Relaxed surfaces of MnGeN2 (Pna21)

Miller indices refer to the conventional cell with roughly a = 5.6 Å, b = 6.7 Å, c = 5.3 Å. A slab's termination, or an adsorbate's site, needn't be the most stable one. Unless it was free, the lattice is the bulk crystal's, which may come from another functional.

A (001) slab (8 Ge, 8 Mn and 16 N atoms, net moment 0.1 μB), relaxed in r2SCAN with the first 16 atoms held:
32
Lattice="5.4512 0 0 0 6.6104 0 0 0 22.9299" pbc="T T F"
N 0.341 3.998 9.768
N 3.066 5.917 9.768
N 0.555 0.965 9.993
N 3.281 2.341 9.993
Ge 2.332 0.827 10.534
Ge 5.057 2.479 10.534
Mn 2.3 4.132 10.53
Mn 5.025 5.784 10.53
N 2.385 0.693 12.396
N 5.11 2.612 12.396
N 2.17 4.27 12.62
N 4.896 5.646 12.62
Mn 0.426 0.826 13.158
Mn 3.151 2.479 13.158
Ge 0.394 4.132 13.162
Ge 3.119 5.784 13.162
N 2.393 0.857 7.537
N 4.898 2.541 7.525
N 4.974 5.738 7.535
N 2.253 4.167 7.556
Ge 0.386 4.132 7.898
Ge 3.143 5.787 7.896
Mn 0.425 0.855 7.974
Mn 3.145 2.447 7.987
N 0.335 3.99 15.011
N 3.069 5.923 15.026
N 0.514 0.971 15.195
N 3.269 2.359 15.257
Mn 2.307 4.092 15.516
Mn 5.062 5.796 15.516
Ge 2.281 0.856 15.818
Ge 5.054 2.517 16.11
